Relaxed structures: KNbO3/Ba0.5Pb0.5ZrO3 on Sr0.5Pb0.5Hf0.5Sn0.5O3(001)

Each layer is strained to the substrate's lattice, and an alloy is one ordered cell. In a superlattice, the layers' middles were held while the interfaces relaxed.

Bulk KNbO3, strained in its (001) plane, started from a⁻a⁻c⁻ tilts (KNbO3), relaxed in r2SCAN:
{"group": "P4/mmm", "cell": {"a": 4.079, "c": 3.966}, "sites": [["K", "1b", 0, 0, 0.5], ["Nb", "1c", 0.5, 0.5, 0], ["O", "1d", 0.5, 0.5, 0.5], ["O", "2f", 0, 0.5, 0]]}

Bulk Ba0.5Pb0.5ZrO3, strained in its (001) plane, started from a⁻a⁻c⁺ tilts (Ba0.5Pb0.5ZrO3), relaxed in r2SCAN:
{"group": "Cmcm", "cell": {"a": 8.159, "b": 8.159, "c": 8.52}, "sites": [["Ba", "4c", 0, 0.0103, 0.75], ["O", "8e", 0.2112, 0, 0], ["O", "8f", 0, 0.2873, 0.5278], ["O", "8g", 0.218, 0.2598, 0.25], ["Pb", "4c", 0, 0.4782, 0.25], ["Zr", "8d", 0.25, 0.25, 0]]}

Bulk Ba0.5Pb0.5ZrO3, strained in its (001) plane, started from a⁻a⁻c⁻ tilts (Ba0.5Pb0.5ZrO3), relaxed in r2SCAN:
{"group": "P2/c", "cell": {"a": 5.769, "b": 5.769, "c": 8.521, "beta": 90.25}, "sites": [["Ba", "2e", 0, 0.4975, 0.75], ["O", "2e", 0, 0.0147, 0.25], ["O", "2f", 0.5, 0.4662, 0.25], ["O", "4g", 0.2056, 0.2949, 0.5061], ["O", "4g", 0.2959, 0.2044, 0.9911], ["Pb", "2f", 0.5, 0.0224, 0.25], ["Zr", "2a", 0, 0, 0], ["Zr", "2b", 0.5, 0.5, 0]]}

A superlattice of the two layers (5 Ba, 13 K, 13 Nb, 72 O, 6 Pb and 11 Zr atoms), relaxed in r2SCAN:
120
Lattice="5.769 0 0 0 5.769 0 0 0 49.2102" pbc="T T T"
Nb 2.906 2.845 0.002
Zr 0.019 5.717 0.042
O 1.485 1.472 0.066
O 4.284 1.492 0.129
O 1.463 4.275 0.127
O 4.254 4.302 0.186
Pb 0.173 2.724 2.144
O 2.724 2.814 2.117
Ba 2.914 5.731 2.108
O 0.068 0.186 2.153
O 4.593 4.063 4.086
Zr 2.899 2.893 4.247
O 4.079 1.189 4.265
O 1.693 4.571 4.255
Zr 5.76 5.76 4.265
O 1.206 1.683 4.403
Ba 2.821 0.063 6.395
O 3.118 3.001 6.383
Pb 5.63 3.02 6.369
O 5.654 5.536 6.391
O 1.227 1.658 8.283
Zr 0 0 8.52
O 4.103 1.219 8.52
Zr 2.885 2.885 8.52
O 1.666 4.55 8.519
O 4.542 4.111 8.756
O 0.128 0.241 10.649
Pb 0.126 2.759 10.649
O 2.643 2.757 10.649
Ba 2.944 5.709 10.649
O 4.542 4.111 12.542
Zr 0 0 12.779
O 4.103 1.219 12.779
Zr 2.885 2.885 12.779
O 1.666 4.55 12.78
O 1.227 1.658 13.016
Ba 2.825 0.06 14.909
O 3.126 3.012 14.909
Pb 5.643 3.01 14.909
O 5.641 5.528 14.909
O 1.224 1.66 16.835
O 4.102 1.225 17.04
Zr 2.886 2.889 17.041
O 1.664 4.556 17.045
Zr 5.764 5.764 17.042
O 4.525 4.127 17.261
O 0.098 0.228 19.185
Pb 0.137 2.72 19.2
O 2.665 2.771 19.185
Ba 2.947 5.713 19.182
O 4.556 4.094 21.231
Zr 0.009 0.001 21.319
O 4.115 1.255 21.307
Zr 2.847 2.876 21.309
O 1.66 4.566 21.27
O 1.138 1.743 21.438
Pb 5.544 2.934 23.252
K 2.812 0.016 23.412
O 3.051 2.924 23.466
O 5.76 5.687 23.458
O 4.374 1.428 25.408
O 1.474 1.463 25.374
Nb 2.692 2.887 25.414
O 1.462 4.293 25.412
Nb 5.586 5.768 25.41
O 4.356 4.353 25.456
O 0.062 0.01 27.405
K 2.788 0 27.403
O 2.924 2.869 27.391
K 5.67 2.883 27.406
Nb 5.581 0 29.373
O 4.358 1.413 29.38
O 1.476 1.47 29.387
Nb 2.697 2.882 29.378
O 1.477 4.295 29.379
O 4.359 4.354 29.372
O 2.912 2.885 31.362
K 5.721 2.884 31.384
O 0.026 5.766 31.364
K 2.837 5.768 31.384
Nb 0 0 33.345
O 1.442 1.442 33.345
O 4.327 1.442 33.345
Nb 2.885 2.885 33.345
O 1.442 4.327 33.345
O 4.327 4.327 33.345
O 0 0 35.328
K 2.885 0 35.328
K 0 2.885 35.328
O 2.884 2.885 35.328
Nb 0 0 37.311
O 1.442 1.442 37.311
O 4.327 1.442 37.311
Nb 2.885 2.885 37.311
O 1.442 4.327 37.311
O 4.327 4.327 37.311
O 0 0 39.294
K 2.884 0 39.294
K 0 2.884 39.294
O 2.885 2.884 39.294
Nb 0 0.179 41.288
O 1.422 1.403 41.277
O 4.347 1.403 41.279
Nb 2.884 3.058 41.271
O 1.467 4.283 41.28
O 4.301 4.282 41.283
O 0.003 0.001 43.254
K 0.001 2.877 43.26
O 2.88 2.873 43.269
K 2.883 5.76 43.26
O 4.296 1.472 45.245
Nb 2.887 2.697 45.226
O 1.422 4.345 45.249
O 4.344 4.343 45.234
O 1.474 1.472 45.258
Nb 5.766 5.568 45.259
O 5.745 0.025 47.183
K 0.01 2.806 47.247
K 2.884 5.704 47.232
O 2.902 2.914 47.264
